Relaxed surfaces of Ca4Si8Ru8BaSr (P4mm)

Miller indices refer to the conventional cell with roughly a = 4.2 Å, c = 25.2 Å. A slab's termination, or an adsorbate's site, needn't be the most stable one. Unless it was free, the lattice is the bulk crystal's, which may come from another functional.

A (001) slab (1 Ba, 4 Ca, 8 Ru, 8 Si and 1 Sr atoms), relaxed in r2SCAN with the first 12 atoms held:
22
Lattice="4.2353 0 0 0 4.2353 0 0 0 37.0423" pbc="T T F"
Ca 0 0 12.74
Si 2.118 2.118 14.021
Ru 2.118 0 15.112
Ru 0 2.118 15.112
Si 0 0 16.189
Ca 2.118 2.118 17.233
Ca 0 0 19.583
Si 2.118 2.118 20.623
Ru 2.118 0 21.702
Ru 0 2.118 21.702
Si 0 0 22.795
Ca 2.118 2.118 24.077
Sr 2.118 2.118 7.966
Si 0 0 9.308
Ru 2.118 0 10.37
Ru 0 2.118 10.37
Si 2.118 2.118 11.443
Si 0 0 25.379
Ru 2.118 0 26.442
Ru 0 2.118 26.442
Si 2.118 2.118 27.504
Ba 0 0 29.062

A (101) slab (3 Ba, 12 Ca, 24 Ru, 24 Si and 3 Sr atoms), relaxed in r2SCAN with the first 26 atoms held:
66
Lattice="4.2353 0 0 0 25.565 0 0 0 29.2526" pbc="T T F"
Ru 2.118 16.226 12.249
Ca 2.118 4.538 12.433
Ca 0 18.572 12.643
Ru 0 6.877 12.826
Si 2.118 7.907 12.999
Ru 2.118 20.912 13.036
Si 0 21.973 13.215
Ca 0 25.321 13.777
Sr 2.118 13.448 13.93
Ru 2.118 1.845 14.128
Si 0 2.924 14.309
Ru 0 15.875 14.338
Si 2.118 16.931 14.515
Si 0 5.48 14.739
Ru 2.118 6.527 14.915
Si 2.118 19.484 14.944
Ru 0 20.561 15.125
Ba 0 9.183 15.361
Ca 2.118 22.652 15.476
Si 2.118 0.431 16.038
Ru 0 1.494 16.217
Si 0 14.497 16.253
Ru 2.118 15.524 16.426
Ca 2.118 3.837 16.61
Ca 0 17.871 16.82
Ru 0 6.176 17.003
Si 0 16.071 7.904
Ru 2.118 16.895 8.182
Ca 0 19.341 8.514
Ru 2.118 21.747 8.996
Si 0 22.744 9.127
Ca 0 0.584 9.425
Sr 2.118 14.251 9.69
Ru 2.118 2.591 10.067
Si 0 3.634 10.186
Ru 0 16.614 10.19
Si 2.118 17.698 10.379
Si 0 6.088 10.579
Ru 2.118 7.123 10.805
Ba 0 9.469 10.759
Si 2.118 20.198 10.775
Ru 0 21.282 10.973
Ca 2.118 23.422 11.284
Si 2.118 1.116 11.852
Ru 0 2.162 12.058
Si 0 15.196 12.075
Si 2.118 7.203 17.191
Ru 2.118 20.24 17.198
Si 0 21.287 17.404
Ca 0 24.546 17.963
Ru 2.118 1.121 18.28
Sr 2.118 12.988 18.317
Ru 0 15.267 18.442
Si 0 2.203 18.477
Si 2.118 16.3 18.671
Si 0 4.705 18.865
Ru 2.118 5.776 19.075
Si 2.118 18.767 19.071
Ru 0 19.813 19.189
Ba 0 8.32 19.701
Ca 2.118 21.82 19.828
Si 2.118 25.219 20.123
Ru 0 0.65 20.255
Ca 2.118 3.026 20.748
Ru 0 5.47 21.072
Si 2.118 6.231 21.399

A (113) slab (4 Ba, 16 Ca, 32 Ru, 32 Si and 4 Sr atoms), relaxed in r2SCAN with the first 34 atoms held:
88
Lattice="5.9896 0 0 2.9948 26.7647 0 0 0 26.7114" pbc="T T F"
Ca 2.995 22.642 11.245
Ru 1.497 0.59 11.334
Ru 4.492 0.59 11.334
Si 2.995 14.182 11.409
Si 2.995 6.547 11.868
Ru 4.492 20.142 11.943
Ru 7.487 20.142 11.943
Ca 5.99 24.856 12.034
Si 5.99 16.172 12.118
Ba 5.99 8.101 12.421
Si 2.995 25.836 12.383
Ca 2.995 17.405 12.558
Ru 1.497 5.061 12.928
Ru 4.492 5.061 12.928
Si 5.99 18.611 12.987
Si 2.995 1.117 13.112
Ru 4.492 14.661 13.169
Ru 7.487 14.661 13.169
Ca 5.99 2.324 13.542
Si 2.995 20.653 13.715
Sr 2.995 11.84 13.754
Si 2.995 3.559 13.982
Ca 5.99 21.637 14.066
Si 5.99 13.177 14.23
Ru 4.492 26.349 14.155
Ru 7.487 26.349 14.155
Si 5.99 5.542 14.689
Ru 4.492 19.137 14.764
Ru 7.487 19.137 14.764
Si 2.995 15.167 14.939
Ca 2.995 23.85 14.855
Ba 2.995 7.096 15.242
Si 5.99 24.83 15.204
Ca 5.99 16.399 15.379
Ca 5.99 4.403 7.705
Sr 2.995 14.197 8.117
Si 2.995 22.679 8.26
Ca 5.99 23.683 8.406
Si 2.995 4.298 8.537
Si 5.99 15.09 8.661
Ca 2.995 26.472 8.767
Ru 1.603 2.331 8.887
Ru 4.387 2.331 8.887
Si 5.99 7.141 9.128
Ba 2.995 8.588 9.22
Ru 4.573 21.232 9.209
Ru 7.406 21.232 9.209
Si 2.995 0.494 9.43
Si 2.995 17.285 9.565
Ca 5.99 18.419 9.752
Ru 1.572 5.703 10.006
Ru 4.417 5.703 10.006
Si 2.995 19.697 10.109
Ru 4.496 15.695 10.32
Ru 7.483 15.695 10.32
Si 5.99 2.206 10.534
Sr 5.99 12.752 11.004
Si 5.99 21.79 11.004
Ca 2.995 3.218 11.163
Si 5.99 4.479 11.244
Si 2.995 17.554 15.747
Ru 1.52 4.081 15.797
Ru 4.469 4.081 15.797
Si 5.99 0.191 15.896
Ca 2.995 1.356 15.863
Ru 4.499 13.677 15.968
Ru 7.481 13.677 15.968
Si 5.99 2.506 16.451
Si 5.99 19.674 16.563
Sr 5.99 10.939 16.89
Si 2.995 12.168 17.016
Ru 4.506 25.585 17.042
Ru 7.473 25.585 17.042
Ca 2.995 20.7 17.052
Ru 4.41 18.187 17.494
Ru 7.569 18.187 17.494
Si 2.995 3.7 17.664
Si 5.99 14.287 17.747
Ca 5.99 23.18 17.844
Si 2.995 24.041 17.909
Ru 1.527 1.911 18.085
Ru 4.462 1.911 18.085
Ca 2.995 15.422 18.221
Si 5.99 16.746 18.367
Si 2.995 0.018 18.458
Ru 1.541 12.825 18.659
Ru 4.448 12.825 18.659
Ba 5.99 3.753 19.618

A (102) slab (3 Ba, 12 Ca, 24 Ru, 24 Si and 3 Sr atoms), relaxed in r2SCAN with the first 40 atoms held:
66
Lattice="4.2353 0 0 0 26.5967 0 0 0 31.6247" pbc="T T F"
Si 0 1.461 12.192
Ru 2.118 14.922 12.246
Ca 2.118 22.111 12.428
Si 0 3.919 13.018
Ca 0 17.177 13.004
Ru 2.118 4.925 13.355
Sr 2.118 11.915 13.47
Si 2.118 25.325 13.508
Ru 2.118 19.426 13.76
Ru 0 26.347 13.851
Si 0 20.447 14.103
Ba 0 7.478 14.213
Ru 0 14.248 14.254
Ca 2.118 2.002 14.607
Si 2.118 15.262 14.595
Ca 0 23.664 15.184
Ru 0 4.25 15.363
Si 2.118 17.717 15.419
Si 2.118 5.24 15.695
Ru 0 18.752 15.767
Si 0 12.586 15.929
Ru 2.118 25.673 15.858
Si 0 0.113 16.207
Ru 2.118 13.573 16.261
Ca 2.118 20.762 16.443
Si 0 2.57 17.032
Ca 0 15.829 17.019
Ru 2.118 3.576 17.37
Sr 2.118 10.566 17.485
Si 2.118 23.976 17.522
Ru 2.118 18.077 17.775
Ru 0 24.998 17.866
Si 0 19.098 18.117
Ba 0 6.129 18.228
Ru 0 12.899 18.269
Ca 2.118 0.653 18.622
Si 2.118 13.914 18.609
Ca 0 22.315 19.198
Ru 0 2.901 19.378
Si 2.118 16.368 19.434
Si 0 15.428 7.925
Ru 2.118 16.223 8.329
Ca 0 18.569 9.039
Sr 2.118 13.425 9.42
Ru 2.118 20.865 9.894
Si 0 21.83 10.181
Ru 0 15.617 10.271
Si 2.118 16.666 10.628
Ca 0 25.122 11.036
Si 2.118 19.057 11.41
Ru 0 20.097 11.777
Ru 2.118 0.446 11.948
Si 0 13.911 11.911
Si 2.118 3.907 19.728
Ru 0 17.384 19.68
Ru 2.118 24.328 19.85
Si 0 25.368 20.213
Ca 2.118 19.302 20.588
Si 0 1.162 20.985
Ru 2.118 2.19 21.369
Si 2.118 22.593 21.446
Ru 0 23.559 21.733
Ba 0 4.511 22.374
Ca 2.118 25.807 22.588
Ru 0 1.582 23.289
Si 2.118 2.24 23.757

A (100) slab (3 Ba, 12 Ca, 24 Ru, 24 Si and 3 Sr atoms), relaxed in r2SCAN with the first 22 atoms held:
66
Lattice="4.2353 0 0 0 25.2118 0 0 0 26.3881" pbc="T T F"
Ca 0 1.175 12.135
Ru 2.118 3.294 12.135
Si 0 4.388 12.135
Si 0 6.98 12.135
Ru 2.118 8.041 12.135
Ba 0 10.734 12.135
Si 0 16.123 12.135
Ru 2.118 17.165 12.135
Ca 0 19.544 12.135
Ru 2.118 21.916 12.135
Si 0 22.993 12.135
Si 2.118 2.215 14.253
Ru 0 3.294 14.253
Ca 2.118 5.669 14.253
Ru 0 8.041 14.253
Si 2.118 9.085 14.253
Sr 2.118 14.704 14.253
Ru 0 17.165 14.253
Si 2.118 18.235 14.253
Si 2.118 20.825 14.253
Ru 0 21.916 14.253
Ca 2.118 24.037 14.253
Ba 0 10.178 7.561
Ca 0 1.264 7.702
Si 0 4.388 7.944
Si 0 6.855 7.93
Si 0 16.204 7.912
Ca 0 19.584 7.943
Ru 2.118 3.341 8.008
Ru 2.118 7.909 7.977
Ru 2.118 17.131 8.01
Ru 2.118 22.057 8.011
Si 0 23.061 7.971
Sr 2.118 14.729 9.925
Si 2.118 2.189 10.014
Ru 0 3.256 10.042
Ca 2.118 5.641 10.049
Ru 0 8.012 10.021
Si 2.118 9.052 9.997
Ru 0 17.191 10.041
Si 2.118 18.288 10.038
Si 2.118 20.831 10.023
Ru 0 21.934 10.038
Ca 2.118 24.094 9.984
Ru 2.118 3.275 16.35
Si 0 6.917 16.343
Ca 0 19.578 16.331
Ru 2.118 21.955 16.348
Ca 0 1.113 16.399
Si 0 4.376 16.364
Ru 2.118 8.008 16.353
Si 0 16.154 16.39
Ru 2.118 17.199 16.361
Si 0 23.022 16.375
Ba 0 10.677 16.517
Si 2.118 2.144 18.415
Ru 0 3.147 18.376
Ru 0 8.044 18.383
Ru 0 17.304 18.397
Si 2.118 20.828 18.448
Ru 0 21.875 18.383
Ca 2.118 5.598 18.457
Si 2.118 8.931 18.518
Si 2.118 18.36 18.45
Sr 2.118 15.138 18.692
Ca 2.118 23.95 18.691

A (203) slab (5 Ba, 20 Ca, 40 Ru, 40 Si and 5 Sr atoms), relaxed in r2SCAN with the first 64 atoms held:
110
Lattice="4.2353 0 0 0 51.9997 0 0 0 30.5078" pbc="T T F"
Ru 2.118 15.61 12.261
Ru 0 41.609 12.261
Si 2.118 42.647 12.523
Ca 0 51.069 12.461
Si 2.118 26.078 12.716
Ba 0 34.857 12.744
Ca 0 17.917 12.843
Ru 2.118 1.125 12.979
Ru 0 27.124 12.979
Si 0 2.185 13.246
Si 2.118 45.158 13.156
Ru 2.118 20.217 13.422
Ru 0 46.217 13.422
Ca 2.118 29.427 13.559
Sr 2.118 12.706 13.714
Si 0 21.261 13.685
Si 0 4.699 13.88
Ca 2.118 48.273 13.941
Ru 2.118 5.728 14.139
Ru 0 31.727 14.139
Si 0 40.082 14.06
Ru 0 15.092 14.315
Ru 2.118 41.092 14.315
Si 2.118 32.739 14.394
Ca 0 24.552 14.515
Si 2.118 16.13 14.576
Ba 0 8.339 14.797
Si 2.118 51.561 14.769
Ca 0 43.399 14.896
Ru 0 0.607 15.033
Ru 2.118 26.607 15.033
Si 2.118 18.641 15.209
Si 0 27.667 15.3
Ru 0 19.7 15.476
Ru 2.118 45.7 15.476
Ca 2.118 2.91 15.613
Si 0 46.743 15.739
Sr 2.118 38.188 15.767
Si 0 30.181 15.933
Ca 2.118 21.756 15.994
Si 0 13.565 16.114
Ru 0 5.21 16.192
Ru 2.118 31.21 16.192
Si 2.118 6.222 16.447
Ru 2.118 14.575 16.368
Ru 0 40.575 16.368
Si 2.118 41.613 16.63
Ca 0 50.035 16.568
Si 2.118 25.044 16.822
Ca 0 16.882 16.95
Ba 0 33.822 16.851
Ru 2.118 0.09 17.086
Ru 0 26.09 17.086
Si 2.118 44.123 17.263
Si 0 1.15 17.353
Ru 2.118 19.182 17.529
Ru 0 45.182 17.529
Ca 2.118 28.392 17.666
Sr 2.118 11.671 17.82
Si 0 20.226 17.792
Si 0 3.664 17.987
Ca 2.118 47.238 18.047
Ru 2.118 4.693 18.246
Ru 0 30.693 18.246
Si 0 15.802 7.915
Ru 2.118 16.617 8.258
Ca 0 19.017 8.791
Ru 2.118 21.382 9.466
Sr 2.118 13.909 9.557
Si 0 22.366 9.678
Si 0 41.211 9.95
Ru 0 16.159 10.24
Ca 0 25.742 10.253
Ru 2.118 42.067 10.274
Si 2.118 17.234 10.518
Ca 0 44.457 10.818
Ru 2.118 27.705 11.046
Si 2.118 19.688 11.108
Si 0 28.75 11.241
Ru 0 20.755 11.396
Ru 2.118 46.819 11.491
Sr 2.118 39.292 11.587
Si 0 47.806 11.694
Si 0 31.226 11.835
Ca 2.118 22.862 11.879
Si 0 14.579 12.004
Ru 2.118 32.236 12.154
Ru 0 14.083 18.352
Si 2.118 31.718 18.519
Ca 0 23.442 18.625
Si 2.118 15.096 18.671
Si 2.118 50.5 18.816
Ba 0 7.188 19.048
Ru 0 51.488 19.02
Ru 2.118 25.551 19.112
Si 2.118 17.564 19.275
Si 0 26.616 19.398
Ru 0 18.609 19.467
Ca 2.118 1.821 19.693
Si 0 29.07 19.98
Ru 0 4.224 20.235
Ca 2.118 20.568 20.256
Ru 2.118 30.128 20.283
Si 2.118 5.002 20.594
Si 2.118 23.937 20.829
Ru 0 24.92 21.042
Ba 0 32.526 21.107
Ca 2.118 27.245 21.723
Ru 0 29.659 22.246
Si 2.118 30.369 22.653

A (201) slab (5 Ba, 20 Ca, 40 Ru, 40 Si and 5 Sr atoms), relaxed in r2SCAN with the first 42 atoms held:
110
Lattice="4.2353 0 0 0 50.6011 0 0 0 26.0187" pbc="T T F"
Si 2.118 1.676 11.075
Ru 0 2.751 11.165
Ru 2.118 28.051 11.165
Si 0 29.141 11.257
Ca 2.118 5.117 11.364
Si 0 31.724 11.474
Ru 0 7.481 11.563
Ru 2.118 32.782 11.563
Si 2.118 8.521 11.65
Ba 0 35.466 11.788
Sr 2.118 14.121 12.12
Si 0 40.835 12.239
Ru 0 16.573 12.326
Ru 2.118 41.873 12.326
Si 2.118 17.639 12.416
Ca 0 44.244 12.525
Si 2.118 20.22 12.633
Ru 0 21.308 12.724
Ru 2.118 46.608 12.724
Si 0 47.681 12.814
Ca 2.118 23.421 12.902
Ca 0 0.462 13.098
Si 2.118 26.799 13.185
Ru 2.118 2.574 13.276
Ru 0 27.874 13.276
Si 0 3.663 13.367
Ca 2.118 30.241 13.474
Si 0 6.247 13.584
Ru 2.118 7.304 13.673
Ru 0 32.604 13.673
Si 2.118 33.644 13.76
Ba 0 9.988 13.898
Sr 2.118 39.244 14.231
Si 0 15.357 14.349
Ru 2.118 16.396 14.437
Ru 0 41.696 14.437
Si 2.118 42.763 14.526
Ca 0 18.766 14.636
Si 2.118 45.343 14.743
Ru 2.118 21.13 14.834
Ru 0 46.431 14.834
Si 0 22.203 14.924
Sr 2.118 14.869 7.753
Si 0 41.363 8.017
Ru 0 17.041 8.203
Si 2.118 18.104 8.24
Ru 2.118 42.23 8.218
Ca 0 44.676 8.343
Si 2.118 20.566 8.455
Ca 2.118 23.716 8.478
Ru 0 21.614 8.603
Ru 2.118 47.111 8.636
Ca 0 0.925 8.695
Si 0 48.12 8.684
Si 2.118 27.095 9.021
Ru 0 28.099 9.149
Ru 2.118 2.985 9.159
Si 0 4.049 9.178
Ba 0 9.93 9.305
Ca 2.118 30.575 9.281
Si 0 6.527 9.378
Ru 2.118 7.577 9.527
Si 2.118 33.964 9.549
Ru 0 33.026 9.551
Sr 2.118 39.71 9.929
Si 0 15.749 10.116
Ru 2.118 16.781 10.23
Ru 0 42.104 10.247
Si 2.118 43.191 10.345
Ca 0 19.146 10.45
Si 2.118 45.717 10.533
Ru 2.118 21.516 10.636
Ru 0 46.808 10.637
Si 0 22.585 10.699
Ca 2.118 48.966 10.797
Ca 0 25.896 10.972
Ca 2.118 48.586 15.029
Ca 0 25.518 15.202
Si 2.118 1.292 15.297
Ru 0 2.362 15.36
Ru 2.118 27.679 15.361
Si 0 28.77 15.464
Ca 2.118 4.734 15.552
Si 0 31.302 15.652
Ru 0 7.094 15.779
Ru 2.118 32.386 15.76
Si 2.118 8.122 15.89
Ba 0 35.013 16.17
Si 0 40.467 16.422
Ru 2.118 41.434 16.44
Sr 2.118 14.024 16.545
Ru 0 16.292 16.467
Si 2.118 17.345 16.62
Ca 0 43.89 16.707
Si 2.118 19.832 16.824
Ru 0 20.899 16.843
Ru 2.118 46.381 16.85
Si 0 47.386 16.98
Ca 2.118 22.957 17.305
Si 2.118 26.367 17.315
Ru 2.118 2.264 17.394
Ru 0 27.376 17.363
Ca 0 0.162 17.519
Si 0 3.307 17.543
Ca 2.118 29.792 17.664
Si 0 5.758 17.765
Ru 2.118 6.816 17.807
Ru 0 32.243 17.783
Si 2.118 33.069 18.015
Ba 0 9.031 18.416

A (201) slab (5 Ba, 20 Ca, 40 Ru, 40 Si and 5 Sr atoms), relaxed in r2SCAN with the first 46 atoms held:
110
Lattice="4.2353 0 0 0 50.6011 0 0 0 27.8721" pbc="T T F"
Ba 0 10.342 11.669
Sr 2.118 39.598 12.002
Si 0 15.712 12.12
Ru 2.118 16.75 12.208
Ru 0 42.051 12.208
Si 2.118 43.117 12.297
Ca 0 19.121 12.407
Si 2.118 45.697 12.514
Ru 2.118 21.485 12.605
Ru 0 46.785 12.605
Si 0 22.558 12.695
Ca 2.118 48.899 12.783
Ca 0 25.94 12.979
Si 2.118 1.676 13.067
Ru 0 2.751 13.157
Ru 2.118 28.051 13.157
Si 0 29.141 13.248
Ca 2.118 5.117 13.356
Si 0 31.724 13.465
Ru 0 7.481 13.554
Si 2.118 8.521 13.641
Ru 2.118 32.782 13.554
Ba 0 35.466 13.78
Sr 2.118 14.121 14.112
Si 0 40.835 14.231
Ru 0 16.573 14.318
Ru 2.118 41.873 14.318
Si 2.118 17.639 14.407
Ca 0 44.244 14.517
Si 2.118 20.22 14.624
Ru 0 21.308 14.715
Ru 2.118 46.608 14.715
Si 0 47.681 14.806
Ca 2.118 23.421 14.893
Ca 0 0.462 15.09
Si 2.118 26.799 15.177
Ru 2.118 2.574 15.267
Ru 0 27.874 15.267
Si 0 3.663 15.359
Ca 2.118 30.241 15.466
Si 0 6.247 15.576
Ru 2.118 7.304 15.664
Ru 0 32.604 15.664
Si 2.118 33.644 15.752
Ba 0 9.988 15.89
Sr 2.118 39.244 16.222
Si 0 16.256 7.882
Ru 2.118 17.092 8.098
Ca 0 19.555 8.223
Ru 2.118 21.982 8.509
Si 0 22.987 8.555
Ca 0 26.403 8.568
Ru 2.118 28.448 9.048
Si 0 29.496 9.074
Ba 0 35.318 9.196
Si 0 31.96 9.266
Ru 2.118 33.006 9.401
Sr 2.118 14.585 9.805
Si 0 41.202 10.032
Ru 0 16.97 10.123
Si 2.118 18.065 10.224
Ru 2.118 42.138 10.184
Ca 0 44.6 10.333
Si 2.118 20.588 10.411
Ru 0 21.685 10.518
Ca 2.118 23.842 10.647
Ru 2.118 47.067 10.601
Si 0 48.076 10.64
Ca 0 0.914 10.738
Si 2.118 27.131 10.95
Ru 0 28.191 11.068
Ru 2.118 3.011 11.155
Si 0 4.07 11.185
Ca 2.118 30.568 11.275
Si 0 6.616 11.362
Ru 0 32.932 11.446
Ru 2.118 7.662 11.513
Si 2.118 33.971 11.511
Si 0 15.377 16.358
Ru 2.118 16.424 16.419
Ru 0 41.715 16.352
Si 2.118 42.765 16.505
Ca 0 18.801 16.592
Si 2.118 45.298 16.691
Ru 0 46.359 16.721
Ru 2.118 21.168 16.805
Si 0 22.229 16.924
Ca 2.118 48.449 17.137
Si 2.118 1.285 17.234
Ca 0 25.516 17.22
Ru 0 2.294 17.273
Ru 2.118 27.674 17.355
Ca 2.118 4.747 17.548
Si 0 28.769 17.461
Si 0 31.295 17.64
Ru 0 7.216 17.687
Ru 2.118 32.382 17.755
Si 2.118 8.12 17.859
Ba 0 34.968 18.167
Ru 0 16.353 18.455
Sr 2.118 14.162 18.56
Si 2.118 17.402 18.599
Si 2.118 19.865 18.801
Ru 0 20.915 18.827
Ca 2.118 22.958 19.307
Si 2.118 26.369 19.315
Ru 0 27.373 19.363
Ca 2.118 29.781 19.655
Ru 0 32.243 19.773
Si 2.118 33.029 20.033

A (203) slab (5 Ba, 20 Ca, 40 Ru, 40 Si and 5 Sr atoms), relaxed in r2SCAN with the first 42 atoms held:
110
Lattice="4.2353 0 0 0 51.9997 0 0 0 26.0672" pbc="T T F"
Ru 0 7.28 11.113
Ru 2.118 33.28 11.113
Ru 2.118 16.644 11.289
Ru 0 42.644 11.289
Si 2.118 8.292 11.368
Ca 0 0.105 11.489
Si 2.118 43.682 11.551
Si 2.118 27.113 11.743
Ba 0 35.892 11.771
Ca 0 18.952 11.871
Ru 2.118 2.159 12.007
Ru 0 28.159 12.007
Si 2.118 46.193 12.183
Si 0 3.22 12.274
Ru 2.118 21.252 12.45
Ru 0 47.252 12.45
Ca 2.118 30.462 12.587
Sr 2.118 13.741 12.741
Si 0 22.296 12.713
Si 0 5.734 12.908
Ca 2.118 49.308 12.968
Si 0 41.117 13.088
Ru 2.118 6.762 13.167
Ru 0 32.762 13.167
Ru 0 16.127 13.343
Ru 2.118 42.127 13.343
Si 2.118 33.774 13.422
Ca 0 25.587 13.543
Si 2.118 17.165 13.604
Si 2.118 0.596 13.797
Ba 0 9.374 13.825
Ca 0 44.434 13.924
Ru 0 1.642 14.06
Ru 2.118 27.642 14.06
Si 2.118 19.676 14.237
Si 0 28.702 14.327
Ru 0 20.735 14.504
Ru 2.118 46.734 14.504
Ca 2.118 3.945 14.641
Sr 2.118 39.223 14.795
Si 0 47.778 14.767
Si 0 31.216 14.961
Ru 2.118 3.204 8.037
Si 2.118 47.312 8.176
Si 0 4.234 8.301
Ru 2.118 22.454 8.516
Ru 0 48.268 8.455
Sr 2.118 15.135 8.579
Ca 2.118 31.498 8.679
Ca 2.118 50.414 8.697
Si 0 6.682 8.826
Si 0 23.437 8.786
Si 0 42.256 8.974
Ru 2.118 7.71 9.117
Ru 0 33.791 9.142
Ba 0 10.079 9.336
Ru 0 17.244 9.335
Ca 0 26.767 9.255
Si 2.118 34.753 9.303
Ru 2.118 43.046 9.303
Si 2.118 18.278 9.566
Si 2.118 1.613 9.688
Ca 0 45.481 9.777
Ru 0 2.638 9.995
Ru 2.118 28.713 10.048
Si 2.118 20.743 10.091
Si 0 29.748 10.235
Ru 0 21.78 10.434
Ru 2.118 47.838 10.435
Ca 2.118 4.919 10.524
Sr 2.118 40.335 10.631
Si 0 48.899 10.702
Ca 2.118 23.9 10.941
Si 0 32.224 10.862
Si 0 15.65 11.023
Ca 2.118 22.826 14.99
Si 0 14.546 15.104
Ru 0 6.233 15.213
Ru 2.118 32.25 15.224
Ru 2.118 15.593 15.363
Ru 0 41.616 15.373
Si 2.118 7.228 15.485
Si 2.118 42.673 15.646
Ca 0 50.997 15.569
Si 2.118 26.017 15.872
Ca 0 17.969 16.043
Ru 0 27.057 16.022
Ba 0 34.77 16.017
Ru 2.118 1.106 16.076
Si 2.118 45.149 16.284
Si 0 2.142 16.416
Ru 2.118 20.401 16.495
Ru 0 46.185 16.464
Ca 2.118 29.354 16.692
Si 0 21.369 16.756
Si 0 4.6 16.947
Sr 2.118 12.817 16.947
Ru 2.118 5.634 17.181
Ru 0 31.79 17.207
Si 0 40.104 17.161
Ru 2.118 41.073 17.34
Ca 2.118 48.134 17.258
Ru 0 15.147 17.353
Ca 0 24.604 17.506
Si 2.118 16.103 17.624
Si 2.118 32.563 17.56
Si 2.118 51.456 17.733
Ca 0 43.373 17.817
Ru 0 0.433 17.999
Ba 0 7.772 18.097
